Relaxed structures from a DFT study of these cases:
- tricarbonyl(2,3-dimethylbutadiene)ruthenium adsorbed on a full inhibitor layer of 3-hexyne (bound by hexyne → C6H9* + ½ H2; 3.2 per nm²) on bare Ru(0001)
- the reaction Ru(dmbd)(CO)3 → Ru(dmbd)(CO)2* + CO* (Ru(dmbd)(CO)3 = tricarbonyl(2,3-dimethylbutadiene)ruthenium) at a full inhibitor layer of 3-hexyne (bound by hexyne → C6H9* + ½ H2; 3.2 per nm²) on bare Ru(0001)
- the reaction Ru(dmbd)(CO)3 → C9H9O3Ru* + H* (by C-H scission; Ru(dmbd)(CO)3 = tricarbonyl(2,3-dimethylbutadiene)ruthenium) at a full inhibitor layer of 3-hexyne (bound by hexyne → C6H9* + ½ H2; 3.2 per nm²) on bare Ru(0001)
- tricarbonyl(2,3-dimethylbutadiene)ruthenium adsorbed on a full inhibitor layer of 3-hexyne (bound by hexyne → C6H9* + ½ H2; 3.2 per nm²), less one molecule per cell, on bare Ru(0001)
- the reaction Ru(dmbd)(CO)3 → C9H9O3Ru* + H* (by C-H scission; Ru(dmbd)(CO)3 = tricarbonyl(2,3-dimethylbutadiene)ruthenium) at a full inhibitor layer of 3-hexyne (bound by hexyne → C6H9* + ½ H2; 3.2 per nm²), less one molecule per cell, on bare Ru(0001)

They can include metastable forms and reference structures, such as a clean host or a free molecule. Learned potentials proposed many of the starting structures, and made any amorphous part.

A slab (C33H46O3Ru101), relaxed in r2SCAN+rVV10 with the first 50 atoms held:
183
Lattice="13.485 0 0 -6.7425 11.6784 0 0 0 30" pbc="T T F"
Ru 0 1.557 6
Ru 2.697 1.557 6
Ru 5.394 1.557 6
Ru 8.091 1.557 6
Ru 10.788 1.557 6
Ru -1.349 3.893 6
Ru 1.348 3.893 6
Ru 4.045 3.893 6
Ru 6.742 3.893 6
Ru 9.439 3.893 6
Ru -2.697 6.229 6
Ru 0 6.229 6
Ru 2.697 6.229 6
Ru 5.394 6.229 6
Ru 8.091 6.229 6
Ru -4.046 8.564 6
Ru -1.349 8.564 6
Ru 1.348 8.564 6
Ru 4.045 8.564 6
Ru 6.742 8.564 6
Ru -5.394 10.9 6
Ru -2.697 10.9 6
Ru 0 10.9 6
Ru 2.697 10.9 6
Ru 5.394 10.9 6
Ru 1.348 0.779 8.126
Ru 4.045 0.779 8.126
Ru 6.742 0.779 8.126
Ru 9.439 0.779 8.126
Ru 12.136 0.779 8.126
Ru 0 3.114 8.126
Ru 2.697 3.114 8.126
Ru 5.394 3.114 8.126
Ru 8.091 3.114 8.126
Ru 10.788 3.114 8.126
Ru -1.349 5.45 8.126
Ru 1.348 5.45 8.126
Ru 4.045 5.45 8.126
Ru 6.742 5.45 8.126
Ru 9.439 5.45 8.126
Ru -2.697 7.786 8.126
Ru 0 7.786 8.126
Ru 2.697 7.786 8.126
Ru 5.394 7.786 8.126
Ru 8.091 7.786 8.126
Ru -4.046 10.121 8.126
Ru -1.349 10.121 8.126
Ru 1.348 10.121 8.126
Ru 4.045 10.121 8.126
Ru 6.742 10.121 8.126
Ru 2.689 1.556 10.246
Ru 8.097 1.561 10.248
Ru 10.789 1.555 10.228
Ru -1.354 3.891 10.239
Ru 1.34 3.898 10.233
Ru 4.043 3.88 10.224
Ru 6.75 3.898 10.242
Ru 9.436 3.907 10.227
Ru 2.709 6.206 10.235
Ru 5.381 6.222 10.249
Ru -4.048 8.561 10.215
Ru -1.334 8.577 10.243
Ru 1.349 8.567 10.233
Ru 4.033 8.561 10.239
Ru 6.734 8.569 10.244
Ru -2.705 10.892 10.236
Ru 5.39 10.897 10.243
Ru -0.011 1.55 10.251
Ru 5.39 1.562 10.262
Ru -2.689 6.237 10.262
Ru -0.001 6.244 10.256
Ru 8.097 6.238 10.259
Ru -5.383 10.89 10.255
Ru 0.001 10.918 10.252
Ru 2.697 10.914 10.258
Ru 1.352 0.75 12.291
Ru 4.057 0.825 12.349
Ru 6.808 0.766 12.299
Ru 8.092 3.133 12.304
Ru 10.734 3.199 12.335
Ru -1.312 5.468 12.298
Ru 1.329 5.453 12.274
Ru 6.753 5.472 12.315
Ru 2.668 7.719 12.339
Ru 5.422 7.762 12.29
Ru 6.718 10.141 12.285
Ru -1.342 10.179 12.282
Ru 12.148 0.73 12.382
Ru 9.433 0.825 12.368
Ru 0.011 3.136 12.383
Ru 2.616 3.067 12.36
Ru 5.447 3.065 12.405
Ru 4.05 5.452 12.369
Ru 9.464 5.513 12.369
Ru -2.612 7.762 12.354
Ru -0.007 7.795 12.359
Ru 8.008 7.767 12.355
Ru -4.033 10.14 12.365
Ru 4.074 10.09 12.391
Ru 1.303 10.177 12.378
H 6.773 3.914 13.38
C 12.125 2.294 13.806
C 3.98 3.74 13.805
C -4.072 8.486 13.769
C 2.663 9.207 13.791
C 10.842 1.708 13.865
C 4.004 2.326 13.916
C -4.025 7.067 13.897
C 1.356 8.657 13.894
C -0.369 3.009 14.542
C 4.031 4.996 14.502
C -4.022 9.728 14.498
C 3.77 9.71 14.536
H -1.396 4.908 14.747
H 4.935 7.878 14.698
H 1.913 5.28 14.752
H 7.345 9.958 14.812
H -1.335 8.269 14.931
H 0.41 2.398 14.997
H 4.994 5.209 14.971
H -3.058 9.941 14.961
H 3.571 0.591 15.088
H 9.378 0.718 15.082
H -0.759 9.928 15.127
H 3.59 10.645 15.055
C 10.196 1.437 15.21
C 4.028 1.574 15.233
H 9.672 5.367 15.209
C -0.766 4.227 15.338
C 2.85 5.51 15.278
C 9.438 6.435 15.274
C 0.794 8.431 15.294
C 4.669 8.767 15.293
C -5.196 10.247 15.289
H -5.184 11.34 15.346
H 7.278 2.052 15.392
H 7.298 6.141 15.371
H 2.912 6.591 15.393
H 5.082 1.39 15.466
H 9.704 2.364 15.531
H 0.851 7.364 15.524
C -0.64 8.901 15.492
H 7.083 3.869 15.629
H 5.593 9.26 15.596
H 0.107 4.785 15.676
H 11.848 0.188 15.876
H -3.252 6.895 15.875
C 8.089 6.622 15.957
H 7.831 7.678 16.044
H 1.451 8.948 16.005
C 7.051 2.876 16.056
H 2.348 2.597 16.158
H -1.351 3.954 16.226
H 4.176 8.402 16.205
C 11.179 0.954 16.276
H 2.788 5.063 16.278
H -5.201 9.862 16.318
C 3.37 2.296 16.401
H 7.918 0.314 16.584
H 11.8 1.775 16.638
H -0.913 8.872 16.55
H 3.937 3.188 16.669
H -0.489 11.456 16.794
H 8.107 6.185 16.956
H 10.643 0.537 17.131
C 7.134 0.156 17.325
H 3.337 1.643 17.277
C 6.753 2.704 17.396
H 6.796 4.797 17.918
H 0.713 11.054 18.016
C 6.775 1.407 18.063
O 10.357 4.569 18.138
C 6.602 3.815 18.336
C 9.571 3.832 18.54
H 5.731 3.808 18.984
Ru 8.228 2.663 19.23
C 6.422 1.366 19.439
C 9.459 1.246 19.629
H 5.646 2.009 19.835
H 6.514 0.41 19.942
O 10.17 0.376 19.861
C 8.06 3.406 20.966
O 7.927 3.841 22.017

A slab (C33H46O3Ru101), relaxed in r2SCAN+rVV10 with the first 50 atoms held:
183
Lattice="13.485 0 0 -6.7425 11.6784 0 0 0 30" pbc="T T F"
Ru 0 1.557 6
Ru 2.697 1.557 6
Ru 5.394 1.557 6
Ru 8.091 1.557 6
Ru 10.788 1.557 6
Ru -1.349 3.893 6
Ru 1.348 3.893 6
Ru 4.045 3.893 6
Ru 6.742 3.893 6
Ru 9.439 3.893 6
Ru -2.697 6.229 6
Ru 0 6.229 6
Ru 2.697 6.229 6
Ru 5.394 6.229 6
Ru 8.091 6.229 6
Ru -4.046 8.564 6
Ru -1.349 8.564 6
Ru 1.348 8.564 6
Ru 4.045 8.564 6
Ru 6.742 8.564 6
Ru -5.394 10.9 6
Ru -2.697 10.9 6
Ru 0 10.9 6
Ru 2.697 10.9 6
Ru 5.394 10.9 6
Ru 1.348 0.779 8.126
Ru 4.045 0.779 8.126
Ru 6.742 0.779 8.126
Ru 9.439 0.779 8.126
Ru 12.136 0.779 8.126
Ru 0 3.114 8.126
Ru 2.697 3.114 8.126
Ru 5.394 3.114 8.126
Ru 8.091 3.114 8.126
Ru 10.788 3.114 8.126
Ru -1.349 5.45 8.126
Ru 1.348 5.45 8.126
Ru 4.045 5.45 8.126
Ru 6.742 5.45 8.126
Ru 9.439 5.45 8.126
Ru -2.697 7.786 8.126
Ru 0 7.786 8.126
Ru 2.697 7.786 8.126
Ru 5.394 7.786 8.126
Ru 8.091 7.786 8.126
Ru -4.046 10.121 8.126
Ru -1.349 10.121 8.126
Ru 1.348 10.121 8.126
Ru 4.045 10.121 8.126
Ru 6.742 10.121 8.126
Ru 8.098 1.557 10.245
Ru 10.787 1.554 10.229
Ru -1.354 3.894 10.238
Ru 1.342 3.895 10.238
Ru 4.043 3.881 10.219
Ru 6.753 3.901 10.242
Ru 9.436 3.908 10.237
Ru 2.707 6.209 10.238
Ru 5.379 6.227 10.247
Ru -4.047 8.559 10.215
Ru -1.331 8.574 10.247
Ru 1.353 8.565 10.234
Ru 4.037 8.559 10.238
Ru 6.735 8.567 10.246
Ru -2.702 10.893 10.232
Ru 0.001 10.915 10.248
Ru 5.39 10.896 10.241
Ru -0.012 1.551 10.252
Ru 2.689 1.557 10.253
Ru 5.392 1.559 10.256
Ru -2.689 6.242 10.259
Ru -0.004 6.241 10.259
Ru 8.1 6.242 10.271
Ru -5.384 10.891 10.254
Ru 2.696 10.914 10.254
Ru 1.349 0.752 12.293
Ru 6.804 0.778 12.296
Ru 8.059 3.125 12.304
Ru 10.747 3.175 12.326
Ru 1.324 5.45 12.276
Ru -1.322 5.462 12.298
Ru 6.738 5.456 12.307
Ru 2.681 7.717 12.339
Ru 5.428 7.766 12.293
Ru 6.72 10.139 12.286
Ru -1.339 10.172 12.281
Ru 12.141 0.734 12.386
Ru 4.053 0.833 12.354
Ru 9.434 0.817 12.369
Ru 0.004 3.139 12.391
Ru 2.617 3.061 12.356
Ru 5.477 3.067 12.353
Ru 4.043 5.452 12.361
Ru 9.457 5.524 12.403
Ru -2.606 7.767 12.371
Ru -0.013 7.791 12.364
Ru 8.019 7.782 12.367
Ru 4.077 10.085 12.393
Ru -4.034 10.156 12.357
Ru 1.305 10.172 12.37
H 8.081 4.647 13.382
C 4.066 3.756 13.747
C 12.127 2.249 13.836
C -4.045 8.542 13.772
C 2.657 9.26 13.797
C 10.822 1.713 13.873
C 4.053 2.335 13.902
C -4.014 7.129 13.92
C 1.398 8.611 13.865
C 4.022 4.986 14.486
C 3.784 9.707 14.545
C -4.041 9.791 14.49
C -0.384 3.003 14.556
H 1.886 5.084 14.729
H 4.848 7.817 14.696
H -1.559 4.802 14.758
H 7.315 9.957 14.766
H 4.96 5.295 14.942
H 5.873 0.504 15.004
H 9.318 0.694 15.037
H 0.43 2.434 15.007
H -3.088 10.054 14.95
H -0.83 9.76 15.079
H 3.663 10.656 15.053
C 10.105 1.446 15.186
H 9.581 5.43 15.221
H 0.126 7.447 15.16
C 0.777 8.324 15.225
C 4.128 1.746 15.3
C -0.826 4.218 15.333
C 2.799 5.325 15.291
C 9.463 6.513 15.305
C 4.637 8.716 15.296
C -5.243 10.234 15.283
H 3.453 0.889 15.37
H 9.559 2.359 15.45
H -5.254 11.321 15.411
H 2.777 6.383 15.543
H 6.253 2.135 15.558
H 0.011 4.872 15.579
H 5.588 9.155 15.598
C 5.545 1.311 15.667
H 8.468 6.685 15.732
H -1.965 6.992 15.767
C -0.005 9.516 15.758
H 0.632 10.401 15.832
H 1.581 8.071 15.926
H 11.715 0.239 16.019
H 3.771 2.498 16.016
H 2.762 4.758 16.232
H 7.018 5.066 16.167
C -2.951 7.082 16.228
H 4.127 8.375 16.207
C 11.033 1.036 16.327
H -1.313 3.938 16.277
H -5.265 9.772 16.278
H -3.13 8.136 16.441
H 5.619 4.039 16.635
H 5.586 0.953 16.7
H 11.644 1.877 16.655
H -0.42 9.297 16.745
H 9.219 4.073 16.865
C 6.502 4.567 16.984
H 10.451 0.687 17.182
H -2.945 6.54 17.177
C 8.735 3.699 17.757
C 7.374 3.839 17.913
O 7.703 8.047 18.043
H 4.686 3.319 18.243
O 3.314 6.785 18.242
C 4.357 6.336 18.426
C 7.115 7.112 18.365
H 9.36 3.258 18.521
Ru 6.048 5.608 18.844
C 5.254 3.538 19.138
C 6.672 3.46 19.136
H 4.747 3.299 20.066
H 7.698 1.91 20.182
C 7.421 2.961 20.331
H 8.34 3.522 20.506
C 6.057 6.026 20.721
H 6.803 3.013 21.227
O 6.084 6.219 21.85

A slab (C24H36Ru100), relaxed in r2SCAN+rVV10 with the first 50 atoms held:
160
Lattice="13.485 0 0 -6.7425 11.6784 0 0 0 25" pbc="T T F"
Ru 0 1.557 6
Ru 2.697 1.557 6
Ru 5.394 1.557 6
Ru 8.091 1.557 6
Ru 10.788 1.557 6
Ru -1.349 3.893 6
Ru 1.348 3.893 6
Ru 4.045 3.893 6
Ru 6.742 3.893 6
Ru 9.439 3.893 6
Ru -2.697 6.229 6
Ru 0 6.229 6
Ru 2.697 6.229 6
Ru 5.394 6.229 6
Ru 8.091 6.229 6
Ru -4.046 8.564 6
Ru -1.349 8.564 6
Ru 1.348 8.564 6
Ru 4.045 8.564 6
Ru 6.742 8.564 6
Ru -5.394 10.9 6
Ru -2.697 10.9 6
Ru 0 10.9 6
Ru 2.697 10.9 6
Ru 5.394 10.9 6
Ru 1.348 0.779 8.126
Ru 4.045 0.779 8.126
Ru 6.742 0.779 8.126
Ru 9.439 0.779 8.126
Ru 12.136 0.779 8.126
Ru 0 3.114 8.126
Ru 2.697 3.114 8.126
Ru 5.394 3.114 8.126
Ru 8.091 3.114 8.126
Ru 10.788 3.114 8.126
Ru -1.349 5.45 8.126
Ru 1.348 5.45 8.126
Ru 4.045 5.45 8.126
Ru 6.742 5.45 8.126
Ru 9.439 5.45 8.126
Ru -2.697 7.786 8.126
Ru 0 7.786 8.126
Ru 2.697 7.786 8.126
Ru 5.394 7.786 8.126
Ru 8.091 7.786 8.126
Ru -4.046 10.121 8.126
Ru -1.349 10.121 8.126
Ru 1.348 10.121 8.126
Ru 4.045 10.121 8.126
Ru 6.742 10.121 8.126
Ru 10.788 1.556 10.231
Ru -1.355 3.891 10.24
Ru 1.344 3.896 10.237
Ru 4.045 3.88 10.222
Ru 6.751 3.9 10.237
Ru 9.437 3.907 10.232
Ru 2.708 6.208 10.239
Ru -4.045 8.56 10.217
Ru 1.354 8.563 10.232
Ru 4.034 8.559 10.239
Ru 6.735 8.568 10.243
Ru -2.704 10.893 10.235
Ru -0.002 10.914 10.244
Ru 5.391 10.895 10.242
Ru -0.013 1.549 10.253
Ru 2.689 1.559 10.255
Ru 5.391 1.559 10.26
Ru 8.099 1.565 10.252
Ru -2.693 6.239 10.26
Ru -0.002 6.242 10.254
Ru 5.382 6.221 10.252
Ru 8.099 6.242 10.265
Ru -1.333 8.575 10.251
Ru -5.384 10.89 10.255
Ru 2.696 10.915 10.255
Ru 1.352 0.748 12.296
Ru 6.807 0.773 12.299
Ru 8.062 3.147 12.288
Ru 10.739 3.191 12.338
Ru -1.315 5.468 12.295
Ru 1.323 5.45 12.273
Ru 6.755 5.451 12.29
Ru 2.682 7.713 12.346
Ru 5.426 7.765 12.293
Ru 6.719 10.139 12.286
Ru -1.339 10.179 12.283
Ru 12.141 0.73 12.39
Ru 4.056 0.832 12.36
Ru 9.431 0.823 12.368
Ru 0.012 3.14 12.386
Ru 2.62 3.067 12.361
Ru 5.498 3.067 12.361
Ru 4.052 5.453 12.376
Ru 9.443 5.505 12.378
Ru -2.598 7.76 12.372
Ru -0.012 7.79 12.364
Ru 8.013 7.763 12.362
Ru -4.04 10.147 12.369
Ru 4.075 10.09 12.397
Ru 1.303 10.177 12.364
C 12.143 2.247 13.825
C 4.081 3.761 13.751
C -4.022 8.483 13.767
C 2.644 9.258 13.792
C 10.828 1.73 13.876
C 4.053 2.339 13.893
C -4.059 7.066 13.904
C 1.376 8.625 13.859
C -0.36 2.993 14.545
C 4.083 4.983 14.508
C -4.016 9.727 14.494
C 3.752 9.739 14.546
H 4.844 7.874 14.743
H -1.562 4.763 14.785
H 1.96 5.103 14.825
H 7.349 9.89 14.823
H -3.053 9.991 14.932
H 0.453 2.416 14.987
H 5.043 5.246 14.953
H 3.596 10.69 15.042
H 9.314 0.79 15.096
H 0.032 7.537 15.147
H -0.773 9.913 15.056
H 6.167 1.064 15.188
C 10.148 1.493 15.217
H 9.497 5.348 15.198
C 0.736 8.372 15.216
H 3.701 0.722 15.267
C 4.114 1.735 15.284
C -0.793 4.203 15.333
C 2.89 5.352 15.349
C 9.404 6.436 15.286
C 4.615 8.78 15.325
C -5.199 10.141 15.331
H 9.677 2.441 15.503
H 0.04 4.879 15.533
H -5.199 11.22 15.506
H 2.88 6.421 15.56
H 5.558 9.243 15.616
H 8.411 6.623 15.714
H -2.012 6.869 15.735
C 0.021 9.609 15.747
C 5.542 1.7 15.823
H 5.984 2.7 15.823
H 0.711 10.452 15.837
H 3.477 2.331 15.949
H 1.521 8.069 15.918
H 11.737 0.204 15.955
C -2.992 6.982 16.204
H 4.11 8.452 16.244
C 11.103 1.018 16.312
H -1.229 3.921 16.302
H 2.889 4.816 16.309
H -5.201 9.637 16.309
H -3.14 8.044 16.406
H 11.765 1.823 16.633
H -0.423 9.409 16.726
H 5.561 1.304 16.841
H 10.546 0.668 17.184
H -2.983 6.447 17.156

A slab (C33H46O3Ru101, net moment 1 μB), relaxed in r2SCAN+rVV10 with the first 50 atoms held:
183
Lattice="13.485 0 0 -6.7425 11.6784 0 0 0 30" pbc="T T F"
Ru 0 1.557 6
Ru 2.697 1.557 6
Ru 5.394 1.557 6
Ru 8.091 1.557 6
Ru 10.788 1.557 6
Ru -1.349 3.893 6
Ru 1.348 3.893 6
Ru 4.045 3.893 6
Ru 6.742 3.893 6
Ru 9.439 3.893 6
Ru -2.697 6.229 6
Ru 0 6.229 6
Ru 2.697 6.229 6
Ru 5.394 6.229 6
Ru 8.091 6.229 6
Ru -4.046 8.564 6
Ru -1.349 8.564 6
Ru 1.348 8.564 6
Ru 4.045 8.564 6
Ru 6.742 8.564 6
Ru -5.394 10.9 6
Ru -2.697 10.9 6
Ru 0 10.9 6
Ru 2.697 10.9 6
Ru 5.394 10.9 6
Ru 1.348 0.779 8.126
Ru 4.045 0.779 8.126
Ru 6.742 0.779 8.126
Ru 9.439 0.779 8.126
Ru 12.136 0.779 8.126
Ru 0 3.114 8.126
Ru 2.697 3.114 8.126
Ru 5.394 3.114 8.126
Ru 8.091 3.114 8.126
Ru 10.788 3.114 8.126
Ru -1.349 5.45 8.126
Ru 1.348 5.45 8.126
Ru 4.045 5.45 8.126
Ru 6.742 5.45 8.126
Ru 9.439 5.45 8.126
Ru -2.697 7.786 8.126
Ru 0 7.786 8.126
Ru 2.697 7.786 8.126
Ru 5.394 7.786 8.126
Ru 8.091 7.786 8.126
Ru -4.046 10.121 8.126
Ru -1.349 10.121 8.126
Ru 1.348 10.121 8.126
Ru 4.045 10.121 8.126
Ru 6.742 10.121 8.126
Ru 8.099 1.557 10.244
Ru 10.787 1.554 10.229
Ru -1.354 3.893 10.238
Ru 1.342 3.896 10.237
Ru 4.043 3.881 10.219
Ru 6.752 3.9 10.244
Ru 9.436 3.907 10.236
Ru 2.707 6.209 10.238
Ru 5.379 6.227 10.247
Ru -4.047 8.559 10.215
Ru -1.331 8.575 10.247
Ru 1.354 8.564 10.234
Ru 4.037 8.559 10.238
Ru 6.736 8.567 10.245
Ru -2.703 10.892 10.233
Ru 0 10.915 10.246
Ru 5.39 10.896 10.24
Ru -0.013 1.551 10.252
Ru 2.688 1.558 10.254
Ru 5.392 1.559 10.256
Ru -2.69 6.241 10.257
Ru -0.003 6.241 10.257
Ru 8.1 6.242 10.271
Ru -5.384 10.891 10.255
Ru 2.695 10.914 10.254
Ru 1.349 0.752 12.294
Ru 6.807 0.778 12.295
Ru 8.06 3.125 12.305
Ru 10.749 3.176 12.327
Ru 1.322 5.449 12.275
Ru -1.321 5.463 12.296
Ru 6.738 5.456 12.307
Ru 2.685 7.713 12.341
Ru 5.43 7.767 12.292
Ru 6.718 10.139 12.286
Ru -1.338 10.172 12.28
Ru 12.139 0.732 12.388
Ru 4.051 0.833 12.352
Ru 9.434 0.819 12.368
Ru 0.006 3.14 12.391
Ru 2.619 3.063 12.355
Ru 5.48 3.064 12.358
Ru 4.043 5.454 12.364
Ru 9.457 5.525 12.404
Ru -2.601 7.767 12.371
Ru -0.012 7.79 12.364
Ru 8.017 7.78 12.368
Ru 4.077 10.086 12.394
Ru -4.037 10.158 12.362
Ru 1.303 10.172 12.372
H 8.083 4.648 13.383
C 4.076 3.757 13.747
C 12.134 2.241 13.835
C -4.034 8.537 13.765
C 2.647 9.27 13.791
C 10.823 1.718 13.875
C 4.039 2.335 13.902
C -4.013 7.122 13.915
C 1.397 8.6 13.863
C 4.035 4.985 14.49
C 3.768 9.725 14.544
C -4.039 9.781 14.495
C -0.375 2.995 14.554
H 4.823 7.836 14.732
H -1.574 4.773 14.78
H 1.904 5.067 14.763
H 7.319 9.913 14.789
H 4.978 5.298 14.934
H -3.086 10.054 14.949
H 5.754 0.412 15.022
H 0.442 2.427 14.999
H 3.639 10.679 15.041
H 9.309 0.731 15.055
H -0.846 9.708 15.093
C 10.11 1.469 15.194
H 9.563 5.436 15.233
H 0.16 7.42 15.176
C 0.794 8.31 15.23
C 4.08 1.749 15.303
C -0.819 4.205 15.34
C 2.821 5.319 15.311
C 9.475 6.523 15.309
C 4.61 8.743 15.318
C -5.24 10.19 15.307
H 3.358 0.93 15.372
H 9.585 2.397 15.453
H -5.265 11.273 15.463
H 6.221 2.018 15.568
H 0.013 4.874 15.562
H 2.792 6.38 15.554
H 5.562 9.184 15.618
C 5.467 1.236 15.681
H -1.934 6.966 15.706
H 8.493 6.729 15.753
C -0.007 9.49 15.763
H 0.612 10.389 15.816
H 1.609 8.079 15.925
H 11.703 0.238 16.019
H 3.757 2.522 16.014
H 7.13 5.024 16.16
C -2.903 7.077 16.198
H 4.093 8.42 16.232
C 11.038 1.046 16.332
H -1.277 3.92 16.298
H 2.801 4.758 16.258
H -5.247 9.703 16.292
H -3.055 8.137 16.405
H 5.7 4.003 16.573
H 5.482 0.88 16.715
H 11.668 1.875 16.654
H -0.403 9.273 16.758
C 6.592 4.496 16.941
H 9.327 4.179 16.982
H 10.457 0.705 17.192
H -2.873 6.546 17.152
C 8.821 3.721 17.82
C 7.416 3.78 17.906
H 4.707 3.284 18.114
O 7.952 7.875 18.241
O 3.518 6.791 18.266
C 4.536 6.302 18.462
C 7.311 6.956 18.483
H 9.424 3.256 18.586
Ru 6.189 5.456 18.86
C 6.683 3.277 19.047
C 5.267 3.433 19.029
H 4.734 3.162 19.932
H 7.596 1.606 20.001
C 7.376 2.655 20.22
H 8.315 3.151 20.464
C 6.213 5.784 20.753
H 6.734 2.678 21.1
O 6.234 5.941 21.887
